Relaxed structures from a DFT study of Ni at the coincidence interface of Ru(0001) with Ti-terminated TiN(111)

They can include metastable forms and reference structures, such as a clean host or a free molecule. Learned potentials proposed many of the starting structures, and made any amorphous part.

A slab (N39NiRu96Ti52, net moment 8 μB), relaxed in r2SCAN with the first 42 atoms held:
188
Lattice="10.8172 0 0 -5.4086 9.368 0 0 0 33.02" pbc="T T F"
N 9.146 0.509 12.517
N 1.241 1.209 12.483
N 4.123 1.935 12.506
N 7.038 2.648 12.53
N -0.829 3.342 12.506
N 2.091 4.081 12.517
N 4.997 4.837 12.53
N -2.904 5.509 12.53
N 5.836 7.718 12.506
N -2.106 8.404 12.517
N 0.021 6.216 12.559
N 2.923 7.017 12.559
N 0.777 9.129 12.559
Ti 0.005 0.037 13.664
Ti 2.873 0.724 13.664
Ti 5.772 1.468 13.702
Ti 8.705 2.208 13.712
Ti 0.844 2.865 13.664
Ti 3.782 3.613 13.712
Ti 6.649 4.331 13.696
Ti -1.25 5.003 13.702
Ti 1.758 5.74 13.688
Ti 4.608 6.523 13.702
Ti -3.357 7.173 13.712
Ti -0.503 7.863 13.688
Ti 2.466 8.76 13.688
Ru 1.241 1.209 15.93
Ru 3.972 1.2 15.915
Ru 6.758 1.179 15.923
Ru 9.415 1.167 15.922
Ru 2.525 3.518 15.922
Ru 5.323 3.512 15.897
Ru -0.117 3.578 15.915
Ru 8.022 3.593 15.897
Ru 3.865 5.813 15.923
Ru 6.602 5.89 15.897
Ru -1.492 6.002 15.923
Ru 5.276 8.216 15.915
Ru -2.811 8.309 15.922
Ru 1.175 5.907 16.024
Ru 2.613 8.171 16.024
Ru -0.067 8.285 16.024
Ni 7.497 0.976 4.768
Ti 10.803 0.007 6.492
Ti 2.918 0.733 6.502
Ti 5.851 1.44 6.499
Ti 8.708 2.15 6.503
Ti 0.816 2.891 6.503
Ti 3.743 3.608 6.501
Ti 6.652 4.325 6.489
Ti -1.257 5.045 6.502
Ti 1.658 5.782 6.506
Ti 4.56 6.5 6.501
Ti -3.335 7.214 6.495
Ti -0.416 7.94 6.496
Ti 2.481 8.685 6.504
N 4.568 0.242 7.62
N -0.418 1.685 7.617
N 2.49 2.413 7.613
N 5.401 3.139 7.617
N 8.31 3.855 7.618
N 0.411 4.572 7.618
N 3.322 5.296 7.618
N 6.235 6.011 7.606
N -1.666 6.732 7.611
N 1.235 7.451 7.625
N 4.159 8.177 7.62
N -3.751 8.896 7.605
N 7.479 0.968 7.691
Ti 9.158 0.488 8.84
Ti 1.246 1.206 8.815
Ti 4.159 1.928 8.827
Ti 7.058 2.666 8.841
Ti -0.84 3.369 8.828
Ti 2.079 4.093 8.824
Ti 4.988 4.821 8.823
Ti -2.919 5.532 8.823
Ti -0.007 6.251 8.831
Ti 2.904 6.982 8.834
Ti 5.819 7.697 8.823
Ti -2.088 8.407 8.822
Ti 0.811 9.122 8.849
N -0.002 0.005 10.07
N 2.909 0.728 10.067
N 5.81 1.451 10.084
N 8.724 2.168 10.078
N 0.825 2.891 10.067
N 3.739 3.62 10.072
N 6.648 4.338 10.079
N -1.255 5.046 10.079
N 1.659 5.777 10.087
N 4.572 6.5 10.079
N -3.329 7.209 10.073
N -0.425 7.927 10.09
N 2.485 8.654 10.093
Ti 4.562 0.244 11.335
Ti 7.467 0.97 11.333
Ti -0.427 1.682 11.324
Ti 2.483 2.419 11.321
Ti 5.386 3.138 11.325
Ti 8.317 3.836 11.325
Ti 0.417 4.571 11.333
Ti 3.33 5.303 11.331
Ti 6.247 6.021 11.322
Ti -1.665 6.721 11.33
Ti 4.15 8.18 11.335
Ti -3.743 8.895 11.32
Ti 1.242 7.453 11.362
Ru -0.113 2.003 18.044
Ru 2.601 1.983 18.045
Ru 6.647 4.332 18.031
Ru -4.181 9.01 18.045
Ru 5.324 1.984 18.055
Ru 8.02 2.008 18.056
Ru 1.228 4.332 18.074
Ru 3.948 4.305 18.056
Ru -1.475 4.361 18.056
Ru 2.587 6.647 18.111
Ru -2.844 6.682 18.056
Ru -0.136 6.691 18.111
Ru 5.275 6.652 18.056
Ru -1.461 9.025 18.073
Ru 1.264 9.026 18.11
Ru 3.949 9.007 18.073
Ru 1.239 1.209 20.157
Ru 3.947 1.216 20.169
Ru 6.659 1.222 20.175
Ru 9.357 1.214 20.168
Ru 2.592 3.543 20.168
Ru 5.301 3.547 20.166
Ru -0.122 3.551 20.169
Ru 7.999 3.558 20.166
Ru -1.484 5.896 20.176
Ru 1.231 5.887 20.196
Ru 3.949 5.875 20.175
Ru 6.641 5.889 20.166
Ru -2.825 8.238 20.168
Ru -0.115 8.245 20.196
Ru 2.6 8.231 20.195
Ru 5.299 8.228 20.169
Ru -0.113 1.991 22.329
Ru 2.588 1.988 22.329
Ru 5.294 1.99 22.332
Ru 8.002 1.992 22.333
Ru -1.468 4.334 22.332
Ru 1.236 4.329 22.33
Ru 3.94 4.329 22.333
Ru 6.645 4.333 22.321
Ru -2.824 6.678 22.333
Ru -0.118 6.674 22.333
Ru 2.59 6.673 22.333
Ru 5.292 6.674 22.333
Ru -4.174 9.019 22.329
Ru -1.471 9.019 22.33
Ru 1.238 9.019 22.333
Ru 3.945 9.018 22.33
Ru 1.236 1.21 24.47
Ru 3.94 1.211 24.47
Ru 6.645 1.211 24.467
Ru 9.35 1.209 24.469
Ru -0.117 3.55 24.469
Ru 2.588 3.551 24.469
Ru 5.294 3.553 24.467
Ru 7.996 3.552 24.467
Ru -1.47 5.893 24.467
Ru 1.236 5.892 24.472
Ru 3.942 5.893 24.467
Ru 6.645 5.892 24.467
Ru -2.82 8.237 24.469
Ru -0.117 8.236 24.472
Ru 2.589 8.236 24.472
Ru 5.294 8.236 24.47
Ru -0.117 1.991 26.514
Ru 2.59 1.992 26.514
Ru 5.294 1.994 26.515
Ru 7.998 1.992 26.515
Ru -1.47 4.332 26.515
Ru 1.236 4.333 26.513
Ru 3.942 4.333 26.515
Ru 6.646 4.333 26.514
Ru -2.82 6.674 26.515
Ru -0.116 6.677 26.512
Ru 2.588 6.673 26.512
Ru 5.296 6.673 26.515
Ru -4.17 9.015 26.514
Ru -1.467 9.018 26.513
Ru 1.24 9.017 26.512
Ru 3.942 9.016 26.513

A slab (N39NiRu95Ti52, net moment 8.2 μB), relaxed in r2SCAN with the first 42 atoms held:
187
Lattice="10.8172 0 0 -5.4086 9.368 0 0 0 33.02" pbc="T T F"
N 9.146 0.509 12.517
N 1.241 1.209 12.483
N 4.123 1.935 12.506
N 7.038 2.648 12.53
N -0.829 3.342 12.506
N 2.091 4.081 12.517
N 4.997 4.837 12.53
N -2.904 5.509 12.53
N 5.836 7.718 12.506
N -2.106 8.404 12.517
N 0.021 6.216 12.559
N 2.923 7.017 12.559
N 0.777 9.129 12.559
Ti 0.005 0.037 13.664
Ti 2.873 0.724 13.664
Ti 5.772 1.468 13.702
Ti 8.705 2.208 13.712
Ti 0.844 2.865 13.664
Ti 3.782 3.613 13.712
Ti 6.649 4.331 13.696
Ti -1.25 5.003 13.702
Ti 1.758 5.74 13.688
Ti 4.608 6.523 13.702
Ti -3.357 7.173 13.712
Ti -0.503 7.863 13.688
Ti 2.466 8.76 13.688
Ru 1.241 1.209 15.93
Ru 3.972 1.2 15.915
Ru 6.758 1.179 15.923
Ru 9.415 1.167 15.922
Ru 2.525 3.518 15.922
Ru 5.323 3.512 15.897
Ru -0.117 3.578 15.915
Ru 8.022 3.593 15.897
Ru 3.865 5.813 15.923
Ru 6.602 5.89 15.897
Ru -1.492 6.002 15.923
Ru 5.276 8.216 15.915
Ru -2.811 8.309 15.922
Ru 1.175 5.907 16.024
Ru 2.613 8.171 16.024
Ru -0.067 8.285 16.024
Ti 10.809 0.005 6.503
Ti 2.908 0.729 6.503
Ti 5.818 1.448 6.502
Ti 8.728 2.169 6.502
Ti 0.822 2.892 6.503
Ti 3.737 3.613 6.502
Ti 6.649 4.332 6.5
Ti -1.256 5.053 6.503
Ti 1.656 5.774 6.507
Ti 4.568 6.492 6.503
Ti -3.335 7.213 6.502
Ti -0.422 7.935 6.507
Ti 2.487 8.654 6.507
N 4.569 0.247 7.622
N 7.478 0.968 7.622
N -0.425 1.689 7.617
N 2.49 2.412 7.617
N 5.4 3.132 7.618
N 8.313 3.849 7.618
N 0.41 4.572 7.622
N 3.322 5.296 7.622
N 6.236 6.013 7.618
N -1.669 6.731 7.622
N 1.241 7.454 7.625
N 4.152 8.175 7.622
N -3.75 8.894 7.617
Ti 9.142 0.491 8.828
Ti 1.241 1.209 8.821
Ti 4.154 1.928 8.829
Ti 7.062 2.649 8.828
Ti -0.838 3.372 8.829
Ti 2.078 4.093 8.828
Ti 4.987 4.816 8.828
Ti -2.917 5.53 8.828
Ti -0.003 6.252 8.837
Ti 2.905 6.977 8.836
Ti 5.816 7.695 8.829
Ti -2.088 8.41 8.828
Ti 0.822 9.133 8.836
N 10.809 0.006 10.068
N 2.907 0.728 10.069
N 5.812 1.45 10.081
N 8.722 2.166 10.074
N 0.824 2.892 10.069
N 3.738 3.619 10.074
N 6.649 4.332 10.078
N -1.254 5.047 10.081
N 1.66 5.777 10.089
N 4.573 6.498 10.081
N -3.329 7.209 10.074
N -0.421 7.93 10.089
N 2.484 8.656 10.089
Ti 4.563 0.242 11.334
Ti 7.467 0.97 11.333
Ti -0.428 1.68 11.322
Ti 2.484 2.418 11.323
Ti 5.387 3.137 11.325
Ti 8.314 3.835 11.324
Ti 0.417 4.569 11.334
Ti 3.329 5.304 11.332
Ti 6.247 6.022 11.325
Ti -1.666 6.72 11.333
Ti 4.151 8.183 11.334
Ti -3.742 8.895 11.323
Ti 1.241 7.454 11.361
Ru -0.113 2.003 18.046
Ru 2.602 1.982 18.044
Ru 6.647 4.332 18.031
Ru -4.181 9.01 18.046
Ru 5.324 1.983 18.057
Ru 8.02 2.008 18.055
Ru 1.228 4.332 18.071
Ru 3.948 4.305 18.057
Ru -1.474 4.361 18.054
Ru 2.587 6.646 18.109
Ru -2.844 6.681 18.053
Ru -0.135 6.69 18.117
Ru 5.275 6.652 18.055
Ru -1.461 9.024 18.071
Ru 1.264 9.025 18.108
Ru 3.948 9.007 18.075
Ru 1.239 1.209 20.157
Ru 3.947 1.215 20.169
Ru 6.66 1.222 20.175
Ru 9.357 1.214 20.168
Ru 2.592 3.542 20.168
Ru 5.301 3.547 20.166
Ru -0.122 3.551 20.175
Ru 7.999 3.557 20.166
Ru -1.484 5.896 20.176
Ru 1.232 5.886 20.195
Ru 3.949 5.875 20.176
Ru 6.641 5.889 20.166
Ru -2.824 8.238 20.174
Ru -0.114 8.245 20.196
Ru 2.6 8.231 20.201
Ru 5.299 8.227 20.169
Ru -0.112 1.991 22.329
Ru 2.59 1.989 22.326
Ru 5.294 1.987 22.337
Ru 8.001 1.993 22.331
Ru -1.472 4.333 22.33
Ru 1.239 4.328 22.329
Ru 3.938 4.33 22.338
Ru 6.647 4.333 22.325
Ru -2.826 6.674 22.331
Ru -0.117 6.674 22.33
Ru 2.593 6.67 22.331
Ru 5.292 6.672 22.33
Ru -4.173 9.018 22.329
Ru -1.47 9.021 22.329
Ru 1.237 9.022 22.331
Ru 3.944 9.017 22.331
Ru -1.452 5.902 24.444
Ru 1.22 5.902 24.448
Ru -0.116 8.216 24.449
Ru 1.237 1.209 24.469
Ru 3.937 1.214 24.478
Ru 6.649 1.215 24.475
Ru 9.352 1.208 24.467
Ru 2.589 3.545 24.477
Ru 7.994 3.547 24.475
Ru -0.117 3.551 24.466
Ru 5.294 3.552 24.463
Ru 3.947 5.893 24.475
Ru 6.64 5.892 24.475
Ru -2.82 8.236 24.465
Ru 2.589 8.235 24.468
Ru 5.294 8.236 24.468
Ru -0.117 1.968 26.515
Ru 2.59 1.991 26.513
Ru 5.296 2.006 26.518
Ru 7.998 1.991 26.513
Ru 3.953 4.328 26.518
Ru 6.633 4.325 26.518
Ru -1.467 4.359 26.504
Ru 1.233 4.359 26.502
Ru -2.795 6.662 26.504
Ni -0.117 6.675 26.483
Ru 2.566 6.66 26.502
Ru 5.296 6.673 26.513
Ru -4.19 9.025 26.514
Ru -1.444 9.001 26.503
Ru 1.216 9.003 26.502
Ru 3.961 9.027 26.514

A slab (N39NiRu95Ti52, net moment 9.7 μB), relaxed in r2SCAN with the first 42 atoms held:
187
Lattice="10.8172 0 0 -5.4086 9.368 0 0 0 33.02" pbc="T T F"
N 9.146 0.509 12.517
N 1.241 1.209 12.483
N 4.123 1.935 12.506
N 7.038 2.648 12.53
N -0.829 3.342 12.506
N 2.091 4.081 12.517
N 4.997 4.837 12.53
N -2.904 5.509 12.53
N 5.836 7.718 12.506
N -2.106 8.404 12.517
N 0.021 6.216 12.559
N 2.923 7.017 12.559
N 0.777 9.129 12.559
Ti 0.005 0.037 13.664
Ti 2.873 0.724 13.664
Ti 5.772 1.468 13.702
Ti 8.705 2.208 13.712
Ti 0.844 2.865 13.664
Ti 3.782 3.613 13.712
Ti 6.649 4.331 13.696
Ti -1.25 5.003 13.702
Ti 1.758 5.74 13.688
Ti 4.608 6.523 13.702
Ti -3.357 7.173 13.712
Ti -0.503 7.863 13.688
Ti 2.466 8.76 13.688
Ru 1.241 1.209 15.93
Ru 3.972 1.2 15.915
Ru 6.758 1.179 15.923
Ru 9.415 1.167 15.922
Ru 2.525 3.518 15.922
Ru 5.323 3.512 15.897
Ru -0.117 3.578 15.915
Ru 8.022 3.593 15.897
Ru 3.865 5.813 15.923
Ru 6.602 5.89 15.897
Ru -1.492 6.002 15.923
Ru 5.276 8.216 15.915
Ru -2.811 8.309 15.922
Ru 1.175 5.907 16.024
Ru 2.613 8.171 16.024
Ru -0.067 8.285 16.024
Ti 10.809 0.005 6.504
Ti 2.908 0.73 6.504
Ti 5.818 1.448 6.503
Ti 8.728 2.169 6.503
Ti 0.822 2.892 6.504
Ti 3.737 3.613 6.503
Ti 6.649 4.332 6.501
Ti -1.256 5.053 6.503
Ti 1.656 5.774 6.508
Ti 4.567 6.492 6.503
Ti -3.335 7.213 6.503
Ti -0.422 7.935 6.508
Ti 2.487 8.654 6.508
N 4.569 0.247 7.622
N 7.478 0.968 7.623
N -0.425 1.689 7.617
N 2.49 2.412 7.617
N 5.4 3.132 7.619
N 8.313 3.849 7.619
N 0.409 4.572 7.622
N 3.322 5.296 7.623
N 6.236 6.013 7.619
N -1.669 6.731 7.623
N 1.241 7.454 7.626
N 4.152 8.175 7.622
N -3.75 8.894 7.617
Ti 9.142 0.491 8.829
Ti 1.241 1.209 8.821
Ti 4.154 1.928 8.83
Ti 7.062 2.65 8.829
Ti -0.838 3.372 8.83
Ti 2.078 4.093 8.828
Ti 4.987 4.816 8.829
Ti -2.917 5.53 8.829
Ti -0.004 6.252 8.837
Ti 2.904 6.978 8.837
Ti 5.816 7.695 8.83
Ti -2.088 8.41 8.829
Ti 0.822 9.133 8.837
N 10.809 0.006 10.069
N 2.907 0.728 10.069
N 5.812 1.45 10.081
N 8.722 2.166 10.075
N 0.824 2.892 10.069
N 3.738 3.619 10.075
N 6.649 4.332 10.078
N -1.254 5.047 10.081
N 1.66 5.777 10.089
N 4.572 6.498 10.081
N -3.33 7.209 10.075
N -0.422 7.93 10.09
N 2.484 8.656 10.09
Ti 4.563 0.242 11.335
Ti 7.467 0.97 11.333
Ti -0.428 1.68 11.323
Ti 2.484 2.418 11.323
Ti 5.387 3.137 11.325
Ti 8.314 3.835 11.325
Ti 0.417 4.57 11.335
Ti 3.329 5.304 11.333
Ti 6.247 6.022 11.325
Ti -1.666 6.72 11.333
Ti 4.151 8.182 11.335
Ti -3.742 8.895 11.323
Ti 1.241 7.454 11.362
Ru -0.113 2.003 18.044
Ru 2.601 1.984 18.044
Ru 6.647 4.331 18.03
Ru -4.181 9.01 18.043
Ru 5.325 1.984 18.056
Ru 8.019 2.008 18.055
Ru 1.228 4.333 18.074
Ru 3.948 4.306 18.06
Ru -1.474 4.361 18.061
Ru 2.586 6.646 18.112
Ru -2.843 6.682 18.056
Ru -0.135 6.689 18.111
Ru 5.274 6.652 18.056
Ru -1.46 9.024 18.073
Ru 1.264 9.025 18.114
Ru 3.948 9.006 18.073
Ru 1.238 1.21 20.156
Ru 3.947 1.216 20.167
Ru 6.659 1.22 20.177
Ru 9.357 1.214 20.166
Ru -0.119 3.548 20.171
Ru 2.59 3.541 20.169
Ru 5.3 3.548 20.168
Ru 8 3.557 20.167
Ru -1.484 5.899 20.178
Ru 1.23 5.887 20.207
Ru 3.949 5.878 20.178
Ru 6.641 5.889 20.164
Ru -2.824 8.237 20.167
Ru -0.118 8.243 20.197
Ru 2.603 8.23 20.198
Ru 5.299 8.227 20.168
Ru -0.112 1.99 22.329
Ru 2.588 1.987 22.329
Ru 5.294 1.99 22.329
Ru 8.002 1.992 22.329
Ru -1.467 4.334 22.33
Ru 1.235 4.335 22.315
Ru 3.94 4.328 22.332
Ru 6.645 4.332 22.317
Ru -2.825 6.679 22.332
Ru -0.111 6.67 22.319
Ru 2.582 6.668 22.321
Ru 5.293 6.675 22.332
Ru -4.174 9.018 22.327
Ru -1.472 9.019 22.33
Ru 1.238 9.019 22.331
Ru 3.946 9.018 22.33
Ni 1.237 5.892 24.432
Ru 1.237 1.208 24.471
Ru 3.94 1.211 24.469
Ru 6.645 1.21 24.464
Ru 9.35 1.209 24.469
Ru -0.112 3.559 24.462
Ru 2.583 3.559 24.462
Ru 5.293 3.552 24.465
Ru 7.997 3.553 24.465
Ru -1.461 5.892 24.46
Ru 3.934 5.893 24.46
Ru 6.645 5.892 24.467
Ru -2.822 8.238 24.47
Ru -0.111 8.228 24.464
Ru 2.585 8.228 24.465
Ru 5.296 8.237 24.471
Ru -0.109 1.997 26.511
Ru 2.584 1.998 26.511
Ru 5.305 1.999 26.515
Ru 7.987 1.998 26.514
Ru -1.476 4.328 26.495
Ru 1.237 4.349 26.493
Ru 3.947 4.33 26.495
Ru 6.647 4.322 26.514
Ru -2.81 6.676 26.511
Ru -0.101 6.667 26.493
Ru 2.574 6.664 26.493
Ru 5.289 6.676 26.512
Ru -4.17 9.015 26.517
Ru -1.463 9.008 26.509
Ru 1.239 9.023 26.494
Ru 3.941 9.007 26.51
